Relaxed structures from a DFT study of an adlayer of CN on Si-terminated hexagonal MoSi2(10-11)

They can include metastable forms and reference structures, such as a clean host or a free molecule. Learned potentials proposed many of the starting structures, and made any amorphous part.

A slab (C12Mo18N12Si42), relaxed in rev-vdW-DF2 with the first 27 atoms held:
84
Lattice="10.3614 0 0 -1.1248 10.3002 0 0 0 25" pbc="T T F"
Si 4.466 0.665 6
Si 9.451 2.389 6.018
Si 7.545 4.098 6
Si 2.169 5.822 6.018
Si 0.262 7.532 6
Si 5.248 9.255 6.018
Si 1.502 1.751 6.596
Si 4.58 5.184 6.596
Si 7.659 8.617 6.596
Si 7.383 1.099 7.139
Mo 5.476 2.832 7.148
Si 0.1 4.532 7.139
Mo 8.555 6.265 7.148
Si 3.179 7.965 7.139
Mo 1.273 9.699 7.148
Mo 9.818 0.487 7.717
Mo 2.536 3.92 7.717
Mo 5.614 7.354 7.717
Si 3.408 1.566 8.296
Mo 8.417 3.292 8.287
Si 6.487 4.999 8.296
Mo 1.134 6.726 8.287
Si -0.796 8.433 8.296
Mo 4.213 10.159 8.287
Si 0.491 2.657 8.839
Si 3.57 6.09 8.839
Si 6.649 9.524 8.839
Si 1.441 0.382 9.289
Si 4.471 3.804 9.316
Si 7.506 7.231 9.297
Si 6.358 2.105 9.444
Si 9.444 5.519 9.404
Si 2.174 8.981 9.418
Si 8.732 1.427 10.004
Si 4.515 8.321 10.006
Si 1.462 4.898 10.094
Mo 2.369 2.508 10.517
Mo 5.43 5.964 10.503
Si 4.301 0.81 10.626
Si 7.35 4.255 10.628
Si 0.09 7.685 10.58
Mo 8.551 9.348 10.57
Mo 6.748 0.071 11.068
Mo 9.746 3.641 11.149
Mo 2.467 7.088 11.199
Mo 8.318 6.539 11.498
Si 0.228 1.186 11.615
Mo 5.274 3.15 11.619
Mo 1.084 9.987 11.614
Si 3.278 4.605 11.714
C 7.276 8.524 11.939
Si 0.181 5.743 12.208
Si 5.542 7.905 12.155
Si 3.291 9.295 12.436
N 8.617 2.557 12.589
Si 2.382 1.735 13.025
Si 5.825 5.216 12.993
N 8.088 9.042 12.987
C 5.002 9.592 13.032
Si 6.952 2.27 13.097
C 2.719 5.725 13.106
N 1.524 6.37 13.117
C 9.556 1.641 13.214
N 7.04 0.365 13.276
C 4.469 2.421 13.313
C 0.527 9.189 13.39
Si 0.495 3.022 13.514
C 7.5 5.994 13.506
Si 9.036 7.646 13.626
Si 8.697 0.141 13.897
N 3.798 1.891 14.173
N 0.016 8.576 14.301
Si 4.036 5.884 14.435
N 7.889 6.632 14.535
C 7.025 2.728 14.902
C 0.148 4.075 14.989
C 3.891 7.54 15.238
N 3.695 8.629 15.603
C 7.647 10.008 15.668
C 3.667 4.671 15.763
N -0.026 4.923 15.77
N 7.073 3.12 15.999
N 3.396 3.863 16.555
N 7.721 9.711 16.791

A slab (C12Mo18N12Si42), relaxed in rev-vdW-DF2 with the first 27 atoms held:
84
Lattice="10.3614 0 0 -1.1248 10.3002 0 0 0 25" pbc="T T F"
Si 4.466 0.665 6
Si 9.451 2.389 6.018
Si 7.545 4.098 6
Si 2.169 5.822 6.018
Si 0.262 7.532 6
Si 5.248 9.255 6.018
Si 1.502 1.751 6.596
Si 4.58 5.184 6.596
Si 7.659 8.617 6.596
Si 7.383 1.099 7.139
Mo 5.476 2.832 7.148
Si 0.1 4.532 7.139
Mo 8.555 6.265 7.148
Si 3.179 7.965 7.139
Mo 1.273 9.699 7.148
Mo 9.818 0.487 7.717
Mo 2.536 3.92 7.717
Mo 5.614 7.354 7.717
Si 3.408 1.566 8.296
Mo 8.417 3.292 8.287
Si 6.487 4.999 8.296
Mo 1.134 6.726 8.287
Si -0.796 8.433 8.296
Mo 4.213 10.159 8.287
Si 0.491 2.657 8.839
Si 3.57 6.09 8.839
Si 6.649 9.524 8.839
Si 1.383 0.378 9.34
Si 4.489 3.767 9.326
Si 6.346 2.048 9.44
Si 9.404 5.566 9.371
Si 7.508 7.238 9.358
Si 2.179 9.039 9.428
Si 8.681 1.47 9.997
Si 1.485 4.958 10.096
Si 4.54 8.29 10.069
Mo 2.332 2.561 10.528
Mo 5.418 5.875 10.495
Si 0.031 7.695 10.495
Mo 8.496 9.459 10.555
Si 4.275 0.784 10.733
Si 7.364 4.182 10.683
Mo 9.803 3.708 10.992
Mo 6.767 0.044 11.302
Mo 2.338 7.208 11.296
Si 0.104 1.352 11.646
Mo 5.332 3.015 11.619
Si 3.396 4.611 11.642
Mo 8.363 6.505 11.585
Mo 0.972 10.07 11.661
Si 6.204 7.841 11.864
Si 0.319 5.798 12.202
C 9.165 2.493 12.706
Si 9.182 8.365 12.817
C 4.474 9.272 12.813
Si 7.295 2.069 12.873
C 1.515 8.257 12.875
Si 5.693 5.004 13.03
C 2.674 5.716 12.963
Si 2.219 1.929 13.058
N 4.873 8.03 13.134
N 9.784 3.554 13.219
Si 7.398 9.978 13.226
C 7.797 5.638 13.348
C 4.463 2.517 13.365
N 0.391 8.751 13.418
Si 2.738 9.685 13.38
N 1.388 5.306 13.512
Si 4.134 6.508 13.863
Si 0.939 3.69 14.074
N 3.672 2.169 14.207
N 7.158 5.057 14.187
C 9.661 0.566 14.427
C 7.002 8.708 14.553
C 7.021 1.871 14.702
N 0.199 0.988 15.045
C 2.608 9.837 15.196
N 6.865 7.959 15.441
C 3.723 6.708 15.625
N 6.768 1.71 15.83
C 0.762 3.768 15.889
N 2.544 9.933 16.355
N 3.4 6.659 16.743
N 0.675 3.877 17.045

A slab (C12Mo18N12Si42), relaxed in rev-vdW-DF2 with the first 27 atoms held:
84
Lattice="10.3614 0 0 -1.1248 10.3002 0 0 0 25" pbc="T T F"
Si 4.466 0.665 6
Si 9.451 2.389 6.018
Si 7.545 4.098 6
Si 2.169 5.822 6.018
Si 0.262 7.532 6
Si 5.248 9.255 6.018
Si 1.502 1.751 6.596
Si 4.58 5.184 6.596
Si 7.659 8.617 6.596
Si 7.383 1.099 7.139
Mo 5.476 2.832 7.148
Si 0.1 4.532 7.139
Mo 8.555 6.265 7.148
Si 3.179 7.965 7.139
Mo 1.273 9.699 7.148
Mo 9.818 0.487 7.717
Mo 2.536 3.92 7.717
Mo 5.614 7.354 7.717
Si 3.408 1.566 8.296
Mo 8.417 3.292 8.287
Si 6.487 4.999 8.296
Mo 1.134 6.726 8.287
Si -0.796 8.433 8.296
Mo 4.213 10.159 8.287
Si 0.491 2.657 8.839
Si 3.57 6.09 8.839
Si 6.649 9.524 8.839
Si 1.399 0.35 9.346
Si 4.465 3.805 9.319
Si 7.535 7.221 9.321
Si 6.353 2.142 9.42
Si 9.443 5.528 9.413
Si 2.168 8.993 9.422
Si 8.746 1.438 10.003
Si 1.469 4.881 10.1
Si 4.507 8.34 10.055
Mo 2.363 2.488 10.531
Mo 5.471 5.983 10.521
Mo 8.492 9.344 10.5
Si 7.354 4.246 10.634
Si 0.11 7.695 10.583
Si 4.289 0.81 10.661
Mo 6.712 0.176 10.997
Mo 9.741 3.65 11.179
Mo 2.481 7.079 11.157
Mo 5.282 3.135 11.603
Mo 8.344 6.603 11.626
Si 0.193 1.064 11.695
Si 3.324 4.615 11.704
Mo 1.111 9.935 11.665
Si 6.106 8.054 11.9
Si 0.236 5.737 12.224
C 8.041 8.597 12.357
Si 3.441 9.217 12.353
N 8.647 2.518 12.611
C 5.21 9.499 12.904
Si 5.88 5.184 12.973
Si 2.402 1.679 13.061
Si 6.957 2.211 13.059
C 2.806 5.763 13.089
N 1.589 6.342 13.112
N 7.1 0.332 13.284
C 9.559 1.605 13.271
C 4.479 2.439 13.315
C 0.58 9.027 13.426
Si 0.526 2.991 13.497
C 7.556 5.891 13.585
N 8.036 8.917 13.695
Si 9.009 7.459 13.955
Si 8.677 0.199 14.153
N 3.815 1.923 14.189
N 0.132 8.361 14.326
Si 4.14 5.91 14.405
N 7.985 6.262 14.737
C 7.001 2.742 14.849
C 0.236 4.074 14.966
C 4.209 7.567 15.213
N 0.13 4.95 15.729
N 4.241 8.646 15.651
C 3.706 4.745 15.757
N 7.007 3.219 15.914
C 8.608 0.172 15.974
N 3.398 3.949 16.549
N 8.687 0.107 17.133

A slab (C14Mo18N14Si42), relaxed in rev-vdW-DF2 with the first 27 atoms held:
88
Lattice="10.3614 0 0 -1.1248 10.3002 0 0 0 25" pbc="T T F"
Si 4.466 0.665 6
Si 9.451 2.389 6.018
Si 7.545 4.098 6
Si 2.169 5.822 6.018
Si 0.262 7.532 6
Si 5.248 9.255 6.018
Si 1.502 1.751 6.596
Si 4.58 5.184 6.596
Si 7.659 8.617 6.596
Si 7.383 1.099 7.139
Mo 5.476 2.832 7.148
Si 0.1 4.532 7.139
Mo 8.555 6.265 7.148
Si 3.179 7.965 7.139
Mo 1.273 9.699 7.148
Mo 9.818 0.487 7.717
Mo 2.536 3.92 7.717
Mo 5.614 7.354 7.717
Si 3.408 1.566 8.296
Mo 8.417 3.292 8.287
Si 6.487 4.999 8.296
Mo 1.134 6.726 8.287
Si -0.796 8.433 8.296
Mo 4.213 10.159 8.287
Si 0.491 2.657 8.839
Si 3.57 6.09 8.839
Si 6.649 9.524 8.839
Si 1.382 0.35 9.269
Si 4.488 3.801 9.328
Si 7.574 7.231 9.341
Si 6.341 2.103 9.397
Si 9.463 5.523 9.389
Si 2.161 8.934 9.376
Si 8.673 1.443 10.036
Si 1.53 4.852 10.113
Si 4.562 8.342 10.11
Si 4.172 0.748 10.537
Mo 5.45 5.978 10.46
Mo 2.365 2.495 10.611
Si 7.34 4.316 10.637
Si 0.108 7.668 10.589
Mo 8.489 9.412 10.573
Mo 9.748 3.636 11.135
Mo 2.578 7.04 11.082
Mo 6.594 0.324 11.359
Si 0.322 1.4 11.395
Mo 5.307 3.081 11.623
Mo 8.449 6.463 11.627
Mo 1.051 9.797 11.554
Si 3.495 4.74 11.727
Si 6.443 8.023 11.666
Si 7.632 2.447 12.229
Si 0.423 5.78 12.174
N 0.188 0.023 12.419
Si 3.296 9.115 12.401
C 5.268 1.072 12.694
C 2.772 5.94 13.054
C 0.935 8.621 13.139
C 8.54 9.586 13.109
Si 2.68 2.125 13.192
C 9.066 2.966 13.226
N 4.456 1.783 13.318
C 7.763 5.603 13.29
N -0.226 3.509 13.474
N 1.493 5.449 13.542
C 5.997 8.289 13.543
Si 6.752 10.055 13.526
Si 9.046 7.855 13.719
Si 5.59 4.355 13.882
N 0.425 8.031 14.06
N 7.217 5.008 14.176
C 3.331 9.318 14.249
Si 1.341 3.882 14.29
Si 4.194 6.229 14.289
N 5.237 7.624 14.275
C 1.89 1.044 14.486
C 7.792 0.734 15.077
N 1.113 0.586 15.231
C 5.096 3.375 15.369
C 8.307 7.651 15.388
N 3.238 9.589 15.382
N 7.716 1.507 15.946
C 3.412 6.215 15.942
C 0.885 3.803 16.049
N 4.503 2.847 16.224
N 7.777 7.533 16.417
N 2.833 6.157 16.951
N 0.502 3.689 17.143

A slab (C14Mo18N14Si42), relaxed in rev-vdW-DF2 with the first 27 atoms held:
88
Lattice="10.3614 0 0 -1.1248 10.3002 0 0 0 25" pbc="T T F"
Si 4.466 0.665 6
Si 9.451 2.389 6.018
Si 7.545 4.098 6
Si 2.169 5.822 6.018
Si 0.262 7.532 6
Si 5.248 9.255 6.018
Si 1.502 1.751 6.596
Si 4.58 5.184 6.596
Si 7.659 8.617 6.596
Si 7.383 1.099 7.139
Mo 5.476 2.832 7.148
Si 0.1 4.532 7.139
Mo 8.555 6.265 7.148
Si 3.179 7.965 7.139
Mo 1.273 9.699 7.148
Mo 9.818 0.487 7.717
Mo 2.536 3.92 7.717
Mo 5.614 7.354 7.717
Si 3.408 1.566 8.296
Mo 8.417 3.292 8.287
Si 6.487 4.999 8.296
Mo 1.134 6.726 8.287
Si -0.796 8.433 8.296
Mo 4.213 10.159 8.287
Si 0.491 2.657 8.839
Si 3.57 6.09 8.839
Si 6.649 9.524 8.839
Si 1.398 0.347 9.264
Si 4.49 3.809 9.318
Si 6.333 2.113 9.424
Si 9.454 5.535 9.388
Si 7.567 7.216 9.357
Si 2.163 8.931 9.385
Si 8.594 1.475 10.107
Si 1.504 4.874 10.086
Si 4.562 8.345 10.135
Si 4.177 0.765 10.514
Mo 2.36 2.507 10.514
Mo 5.447 5.97 10.482
Si 0.098 7.643 10.637
Mo 8.497 9.408 10.577
Si 7.351 4.222 10.739
Mo 9.787 3.659 11.047
Mo 2.556 7.045 11.102
Si 0.287 1.396 11.304
Mo 6.576 0.36 11.435
Mo 5.261 3.089 11.628
Mo 8.453 6.433 11.648
Mo 1.047 9.866 11.61
Si 3.44 4.747 11.679
Si 6.462 8.009 11.686
Si 0.429 5.682 12.225
N 0.182 0.064 12.407
Si 3.293 9.132 12.426
C 5.184 1.082 12.677
Si 2.543 1.81 12.952
Si 7.235 2.331 13.018
C 8.955 3.003 12.985
C 8.553 9.552 13.038
C 2.681 5.831 13.078
C 0.907 8.721 13.232
N 4.337 1.795 13.265
N -0.273 3.377 13.28
C 7.688 5.608 13.295
C 5.973 8.375 13.514
Si 5.409 4.652 13.609
N 1.473 5.195 13.563
Si 6.841 10.045 13.599
Si 9.053 7.828 13.693
N 0.416 8.071 14.118
N 7.037 5.085 14.165
Si 4.031 6.479 14.225
Si 1.388 3.568 14.317
N 5.127 7.822 14.263
C 3.258 9.422 14.28
C 6.73 2.282 14.816
C 4.236 3.852 14.87
N 3.107 3.66 15.134
C 8.448 0.271 15.297
C 8.302 7.564 15.35
N 3.094 9.797 15.375
N 6.258 2.423 15.875
C 0.43 3.49 15.873
C 3.315 6.505 15.912
N 9.047 0.493 16.273
N 7.788 7.311 16.363
N -0.286 3.517 16.79
N 2.75 6.487 16.93

A slab (C14Mo18N14Si42), relaxed in rev-vdW-DF2 with the first 27 atoms held:
88
Lattice="10.3614 0 0 -1.1248 10.3002 0 0 0 25" pbc="T T F"
Si 4.466 0.665 6
Si 9.451 2.389 6.018
Si 7.545 4.098 6
Si 2.169 5.822 6.018
Si 0.262 7.532 6
Si 5.248 9.255 6.018
Si 1.502 1.751 6.596
Si 4.58 5.184 6.596
Si 7.659 8.617 6.596
Si 7.383 1.099 7.139
Mo 5.476 2.832 7.148
Si 0.1 4.532 7.139
Mo 8.555 6.265 7.148
Si 3.179 7.965 7.139
Mo 1.273 9.699 7.148
Mo 9.818 0.487 7.717
Mo 2.536 3.92 7.717
Mo 5.614 7.354 7.717
Si 3.408 1.566 8.296
Mo 8.417 3.292 8.287
Si 6.487 4.999 8.296
Mo 1.134 6.726 8.287
Si -0.796 8.433 8.296
Mo 4.213 10.159 8.287
Si 0.491 2.657 8.839
Si 3.57 6.09 8.839
Si 6.649 9.524 8.839
Si 1.389 0.356 9.275
Si 4.488 3.804 9.328
Si 6.349 2.107 9.39
Si 9.443 5.517 9.381
Si 7.569 7.217 9.358
Si 2.172 8.928 9.364
Si 8.681 1.451 10.026
Si 1.51 4.859 10.109
Si 4.577 8.324 10.096
Si 4.191 0.747 10.499
Mo 5.445 5.958 10.484
Mo 2.345 2.494 10.625
Si 7.337 4.287 10.631
Si 0.076 7.637 10.597
Mo 8.496 9.403 10.589
Mo 2.566 7.042 11.053
Mo 9.745 3.639 11.178
Mo 6.622 0.326 11.317
Si 0.301 1.416 11.396
Mo 5.292 3.06 11.62
Mo 1.063 9.787 11.559
Si 3.434 4.74 11.73
Mo 8.425 6.419 11.668
Si 6.457 8 11.679
Si 0.399 5.79 12.174
Si 7.66 2.46 12.257
Si 3.315 9.089 12.35
N 0.205 0.027 12.41
C 5.383 1.035 12.678
Si 2.792 1.464 12.926
C 2.733 5.985 13.064
C 8.54 9.629 13.117
C 9.153 2.952 13.188
C 0.874 8.674 13.199
N 4.538 1.69 13.336
C 7.667 5.545 13.324
N -0.189 3.594 13.523
C 5.995 8.407 13.491
Si 6.769 10.142 13.496
Si 5.401 4.548 13.634
N 1.449 5.554 13.573
Si 8.97 7.868 13.704
N 0.342 8.101 14.111
N 7.051 4.963 14.187
Si 4.141 6.458 14.227
C 3.265 9.326 14.211
N 5.204 7.822 14.279
C 1.798 1.295 14.489
Si 1.104 4.213 14.58
C 3.983 3.788 14.757
N 2.809 3.672 14.908
C 7.599 0.836 15.019
N 0.955 1.169 15.29
N 3.063 9.652 15.316
C 8.219 7.681 15.376
N 7.239 1.598 15.824
C 3.435 6.414 15.928
C 0.292 4.361 16.187
N 7.701 7.569 16.413
N 2.881 6.298 16.945
N -0.353 4.482 17.147

A slab (C15Mo18N15Si42), relaxed in rev-vdW-DF2 with the first 27 atoms held:
90
Lattice="10.3614 0 0 -1.1248 10.3002 0 0 0 25" pbc="T T F"
Si 4.466 0.665 6
Si 9.451 2.389 6.018
Si 7.545 4.098 6
Si 2.169 5.822 6.018
Si 0.262 7.532 6
Si 5.248 9.255 6.018
Si 1.502 1.751 6.596
Si 4.58 5.184 6.596
Si 7.659 8.617 6.596
Si 7.383 1.099 7.139
Mo 5.476 2.832 7.148
Si 0.1 4.532 7.139
Mo 8.555 6.265 7.148
Si 3.179 7.965 7.139
Mo 1.273 9.699 7.148
Mo 9.818 0.487 7.717
Mo 2.536 3.92 7.717
Mo 5.614 7.354 7.717
Si 3.408 1.566 8.296
Mo 8.417 3.292 8.287
Si 6.487 4.999 8.296
Mo 1.134 6.726 8.287
Si -0.796 8.433 8.296
Mo 4.213 10.159 8.287
Si 0.491 2.657 8.839
Si 3.57 6.09 8.839
Si 6.649 9.524 8.839
Si 1.399 0.327 9.265
Si 4.49 3.798 9.348
Si 9.405 5.547 9.387
Si 7.526 7.25 9.36
Si 2.18 8.983 9.361
Si 6.351 2.119 9.456
Si 1.465 4.864 10.04
Si 8.619 1.46 10.127
Si 4.582 8.37 10.074
Mo 2.33 2.52 10.544
Mo 5.362 5.989 10.548
Si 0.066 7.708 10.54
Mo 8.573 9.404 10.515
Si 4.317 0.816 10.653
Si 7.301 4.269 10.774
Mo 9.736 3.666 11.045
Mo 2.435 7.059 11.086
Mo 6.73 0.18 11.274
Si 0.326 1.29 11.293
Mo 1.188 9.915 11.502
Si 3.375 4.635 11.605
Mo 8.365 6.532 11.633
Mo 5.25 3.051 11.74
Si 6.401 8.047 11.867
Si 0.324 5.782 12.097
C 3.857 8.001 12.227
N 4.949 7.192 12.627
Si 3.524 9.737 12.747
N 0.721 0.482 12.847
C 8.704 2.957 12.825
C 2.611 5.72 12.946
C 1.218 8.55 12.932
C 8.924 9.687 12.877
Si 7.074 2.044 13.042
Si 1.806 1.893 13.201
C 4.181 2.343 13.27
N 9.682 3.579 13.276
C 7.645 5.693 13.31
N 1.346 5.266 13.437
Si 7.237 10.198 13.531
Si 9.286 7.961 13.586
Si 4.142 6.225 13.946
N 0.711 7.976 13.873
N 3.37 1.887 14.044
Si 5.5 4.388 14.058
N 7.104 5.13 14.216
Si 0.786 3.789 14.264
C 3.455 9.861 14.579
C 6.442 8.957 14.66
C 9.257 0.931 14.844
C 6.828 1.861 14.878
N 5.921 8.055 15.18
N 10.107 1.526 15.381
C 8.875 7.62 15.352
C 3.373 6.864 15.469
C 4.864 3.843 15.694
N 3.306 9.953 15.732
N 6.697 1.717 16.029
C 0.492 4.228 15.998
N 2.723 6.969 16.43
N 8.745 7.345 16.475
N 4.168 3.695 16.617
N 0.296 4.539 17.103

A slab (C15Mo18N15Si42), relaxed in rev-vdW-DF2 with the first 27 atoms held:
90
Lattice="10.3614 0 0 -1.1248 10.3002 0 0 0 25" pbc="T T F"
Si 4.466 0.665 6
Si 9.451 2.389 6.018
Si 7.545 4.098 6
Si 2.169 5.822 6.018
Si 0.262 7.532 6
Si 5.248 9.255 6.018
Si 1.502 1.751 6.596
Si 4.58 5.184 6.596
Si 7.659 8.617 6.596
Si 7.383 1.099 7.139
Mo 5.476 2.832 7.148
Si 0.1 4.532 7.139
Mo 8.555 6.265 7.148
Si 3.179 7.965 7.139
Mo 1.273 9.699 7.148
Mo 9.818 0.487 7.717
Mo 2.536 3.92 7.717
Mo 5.614 7.354 7.717
Si 3.408 1.566 8.296
Mo 8.417 3.292 8.287
Si 6.487 4.999 8.296
Mo 1.134 6.726 8.287
Si -0.796 8.433 8.296
Mo 4.213 10.159 8.287
Si 0.491 2.657 8.839
Si 3.57 6.09 8.839
Si 6.649 9.524 8.839
Si 1.403 0.317 9.309
Si 4.492 3.808 9.354
Si 9.41 5.544 9.382
Si 7.519 7.244 9.364
Si 2.188 9.008 9.368
Si 6.333 2.112 9.462
Si 8.579 1.483 10.148
Si 1.471 4.894 10.06
Si 4.544 8.354 10.078
Mo 2.325 2.529 10.548
Mo 5.371 6.003 10.546
Si 0.037 7.715 10.477
Mo 8.545 9.432 10.515
Si 4.269 0.831 10.676
Si 7.299 4.282 10.8
Mo 9.74 3.679 11.036
Mo 2.409 7.136 11.113
Mo 6.685 0.165 11.303
Si 0.299 1.325 11.272
Si 3.384 4.614 11.647
Mo 8.412 6.551 11.636
Mo 1.139 9.895 11.564
Mo 5.26 3.054 11.747
Si 6.476 8.052 11.848
Si 0.343 5.777 12.124
C 4.087 8.365 12.06
N 4.983 7.342 12.588
C 1.539 7.965 12.656
N 0.704 0.611 12.842
C 8.733 2.966 12.821
C 8.885 9.826 12.829
Si 3.442 9.894 12.823
C 2.687 5.675 12.971
Si 7.092 2.073 13.057
Si 1.801 1.997 13.195
C 4.18 2.38 13.282
N 9.699 3.606 13.277
C 7.706 5.725 13.334
Si 9.348 8.115 13.432
N 1.361 5.336 13.48
N 0.774 8.497 13.456
Si 7.218 10.238 13.589
Si 4.181 6.369 13.881
N 3.36 1.917 14.044
Si 5.507 4.508 14.021
N 7.146 5.165 14.229
Si 0.795 3.869 14.283
C 3.624 9.988 14.644
C 6.551 8.897 14.691
C 9.253 0.926 14.921
C 6.883 2.068 14.908
C 9.218 7.732 15.229
N 6.111 7.968 15.24
C 3.355 7.073 15.349
N 10.138 1.474 15.449
C 4.734 3.994 15.61
N 3.696 10.135 15.799
C 0.404 4.238 16.014
N 6.804 2.15 16.07
N 2.591 7.237 16.213
N 3.92 3.856 16.434
N 9.179 7.465 16.362
N 0.14 4.498 17.117

A slab (C15Mo18N15Si42), relaxed in rev-vdW-DF2 with the first 27 atoms held:
90
Lattice="10.3614 0 0 -1.1248 10.3002 0 0 0 25" pbc="T T F"
Si 4.466 0.665 6
Si 9.451 2.389 6.018
Si 7.545 4.098 6
Si 2.169 5.822 6.018
Si 0.262 7.532 6
Si 5.248 9.255 6.018
Si 1.502 1.751 6.596
Si 4.58 5.184 6.596
Si 7.659 8.617 6.596
Si 7.383 1.099 7.139
Mo 5.476 2.832 7.148
Si 0.1 4.532 7.139
Mo 8.555 6.265 7.148
Si 3.179 7.965 7.139
Mo 1.273 9.699 7.148
Mo 9.818 0.487 7.717
Mo 2.536 3.92 7.717
Mo 5.614 7.354 7.717
Si 3.408 1.566 8.296
Mo 8.417 3.292 8.287
Si 6.487 4.999 8.296
Mo 1.134 6.726 8.287
Si -0.796 8.433 8.296
Mo 4.213 10.159 8.287
Si 0.491 2.657 8.839
Si 3.57 6.09 8.839
Si 6.649 9.524 8.839
Si 1.4 0.327 9.266
Si 4.491 3.798 9.348
Si 9.405 5.547 9.386
Si 7.526 7.25 9.359
Si 2.181 8.983 9.361
Si 6.351 2.118 9.456
Si 1.463 4.864 10.038
Si 8.62 1.459 10.125
Si 4.583 8.37 10.076
Mo 2.331 2.519 10.543
Mo 5.362 5.988 10.549
Si 0.067 7.707 10.539
Mo 8.574 9.403 10.515
Si 4.318 0.815 10.652
Si 7.3 4.268 10.772
Mo 9.735 3.665 11.044
Mo 2.435 7.058 11.087
Mo 6.732 0.179 11.274
Si 0.326 1.29 11.292
Mo 1.191 9.915 11.503
Si 3.374 4.633 11.599
Mo 8.364 6.532 11.631
Mo 5.251 3.049 11.741
Si 6.397 8.045 11.873
Si 0.322 5.782 12.096
C 3.855 7.997 12.233
N 4.946 7.191 12.638
Si 3.528 9.737 12.746
N 0.724 0.48 12.845
C 8.703 2.957 12.823
C 2.607 5.714 12.938
C 1.222 8.55 12.932
C 8.928 9.686 12.879
Si 7.075 2.042 13.041
Si 1.813 1.89 13.195
C 4.183 2.349 13.274
N 9.68 3.58 13.277
C 7.644 5.693 13.307
N 1.344 5.263 13.435
Si 7.242 10.203 13.529
Si 9.288 7.958 13.585
Si 4.13 6.206 13.942
N 0.714 7.976 13.873
N 3.371 1.897 14.051
Si 5.503 4.383 14.064
N 7.104 5.131 14.213
Si 0.788 3.781 14.257
C 3.457 9.867 14.579
C 6.463 8.967 14.666
C 9.265 0.942 14.838
C 6.83 1.855 14.878
N 5.98 8.055 15.207
C 8.891 7.588 15.349
N 10.114 1.536 15.375
N 3.447 6.873 15.359
C 4.885 3.846 15.708
N 3.296 9.953 15.73
N 6.704 1.706 16.029
C 0.536 4.214 16
C 2.815 6.985 16.363
N 8.781 7.279 16.465
N 4.21 3.719 16.65
N 0.39 4.521 17.113

A slab (C15Mo18N15Si42), relaxed in rev-vdW-DF2 with the first 27 atoms held:
90
Lattice="10.3614 0 0 -1.1248 10.3002 0 0 0 25" pbc="T T F"
Si 4.466 0.665 6
Si 9.451 2.389 6.018
Si 7.545 4.098 6
Si 2.169 5.822 6.018
Si 0.262 7.532 6
Si 5.248 9.255 6.018
Si 1.502 1.751 6.596
Si 4.58 5.184 6.596
Si 7.659 8.617 6.596
Si 7.383 1.099 7.139
Mo 5.476 2.832 7.148
Si 0.1 4.532 7.139
Mo 8.555 6.265 7.148
Si 3.179 7.965 7.139
Mo 1.273 9.699 7.148
Mo 9.818 0.487 7.717
Mo 2.536 3.92 7.717
Mo 5.614 7.354 7.717
Si 3.408 1.566 8.296
Mo 8.417 3.292 8.287
Si 6.487 4.999 8.296
Mo 1.134 6.726 8.287
Si -0.796 8.433 8.296
Mo 4.213 10.159 8.287
Si 0.491 2.657 8.839
Si 3.57 6.09 8.839
Si 6.649 9.524 8.839
Si 1.403 0.317 9.309
Si 4.492 3.808 9.354
Si 9.409 5.544 9.382
Si 7.519 7.244 9.364
Si 2.189 9.009 9.368
Si 6.332 2.112 9.462
Si 8.579 1.482 10.147
Si 1.47 4.894 10.059
Si 4.544 8.354 10.081
Mo 2.326 2.529 10.547
Mo 5.371 6.004 10.547
Si 0.038 7.715 10.477
Mo 8.546 9.432 10.515
Si 4.269 0.83 10.677
Si 7.298 4.282 10.799
Mo 9.739 3.679 11.036
Mo 2.409 7.135 11.113
Mo 6.686 0.164 11.303
Si 0.299 1.325 11.271
Si 3.382 4.613 11.644
Mo 8.412 6.552 11.636
Mo 1.14 9.896 11.565
Mo 5.26 3.053 11.746
Si 6.474 8.051 11.853
Si 0.342 5.778 12.124
C 4.085 8.363 12.067
N 4.981 7.341 12.595
C 1.541 7.966 12.656
N 0.706 0.611 12.841
C 8.73 2.965 12.819
C 8.887 9.826 12.828
Si 3.444 9.897 12.827
C 2.683 5.672 12.966
Si 7.089 2.071 13.057
Si 1.803 1.999 13.191
C 4.18 2.389 13.285
N 9.695 3.604 13.276
C 7.707 5.725 13.333
Si 9.35 8.114 13.432
N 1.357 5.338 13.483
N 0.777 8.498 13.457
Si 7.22 10.241 13.587
Si 4.171 6.356 13.874
N 3.358 1.93 14.049
Si 5.511 4.506 14.025
N 7.149 5.163 14.228
Si 0.793 3.865 14.279
C 3.611 9.996 14.65
C 6.566 8.9 14.692
C 9.257 0.932 14.916
C 6.881 2.054 14.907
C 9.234 7.722 15.228
N 3.462 7.086 15.254
N 6.166 7.963 15.258
N 10.142 1.478 15.445
C 4.751 3.995 15.621
N 3.66 10.13 15.807
C 0.413 4.228 16.014
N 6.801 2.128 16.07
C 2.719 7.179 16.181
N 9.219 7.442 16.358
N 3.954 3.866 16.463
N 0.162 4.482 17.122
